Relaxed crystal structures

ZrNBr (Pmmn), relaxed in HSE06+D3:
{"group": "Pmmn", "origin": 2, "cell": {"a": 3.58, "b": 4.064, "c": 8.523}, "sites": [["Zr", "2a", 0.25, 0.25, 0.1036], ["N", "2b", 0.25, 0.75, 0.0321], ["Br", "2b", 0.25, 0.75, 0.6536]]}

ZrNCl (R-3m), relaxed in HSE06+D3:
{"group": "R-3m", "cell": {"a": 3.572, "c": 27.101}, "sites": [["Zr", "6c", 0, 0, 0.1187], ["N", "6c", 0, 0, 0.198], ["Cl", "6c", 0, 0, 0.3862]]}

ZrNF (P21/c), relaxed in HSE06+D3:
{"group": "P2_1/c", "cell": {"a": 5.316, "b": 5.273, "c": 5.342, "beta": 99.68}, "sites": [["Zr", "4e", 0.3202, 0.0219, 0.2163], ["F", "4e", 0.0493, 0.3282, 0.3398], ["N", "4e", 0.4621, 0.7528, 0.4908]]}

ZrNF (Pmmn), relaxed in HSE06+D3:
{"group": "Pmmn", "origin": 2, "cell": {"a": 3.41, "b": 3.98, "c": 5.474}, "sites": [["Zr", "2a", 0.25, 0.25, 0.1771], ["N", "2b", 0.25, 0.75, 0.0529], ["F", "2b", 0.25, 0.75, 0.5603]]}

Zr2N2ClF (P-3m1), relaxed in HSE06+D3:
{"group": "P-3m1", "cell": {"a": 3.592, "c": 15.096}, "sites": [["F", "2d", "1/3", "2/3", 0.0411], ["Zr", "2d", "2/3", "1/3", 0.1178], ["N", "2c", 0, 0, 0.1463], ["N", "2d", "2/3", "1/3", 0.2588], ["Zr", "2c", 0, 0, 0.2879], ["Cl", "2d", "1/3", "2/3", 0.4056]]}

ZrNF (P4/nmm), relaxed in HSE06+D3:
{"group": "P4/nmm", "origin": 2, "cell": {"a": 3.133, "c": 8.144}, "sites": [["Zr", "2c", 0.25, 0.25, 0.1652], ["N", "2c", 0.25, 0.25, 0.8722], ["F", "2c", 0.25, 0.25, 0.3947]]}

ZrNF (P4/nmm), relaxed in HSE06+D3:
{"group": "P4/nmm", "origin": 2, "cell": {"a": 3.869, "c": 5.151}, "sites": [["Zr", "2c", 0.25, 0.25, 0.167], ["N", "2a", 0.75, 0.25, 0], ["F", "2c", 0.25, 0.25, 0.5554]]}

ZrNF (P-421m), relaxed in HSE06+D3:
{"group": "P-42_1m", "cell": {"a": 5.344, "c": 5.117}, "sites": [["Zr", "4e", 0.2366, 0.7366, 0.1791], ["N", "2a", 0, 0, 0], ["N", "2c", 0, 0.5, 0.9566], ["F", "4e", 0.3261, 0.8261, 0.5666]]}

ZrNF (P21/m), relaxed in r2SCAN+rVV10:
{"group": "P2_1/m", "cell": {"a": 4.069, "b": 3.52, "c": 5.771, "beta": 113.34}, "sites": [["Zr", "2e", 0.3498, 0.25, 0.1772], ["N", "2e", 0.7793, 0.25, 0.0455], ["F", "2e", 0.3279, 0.25, 0.5519]]}
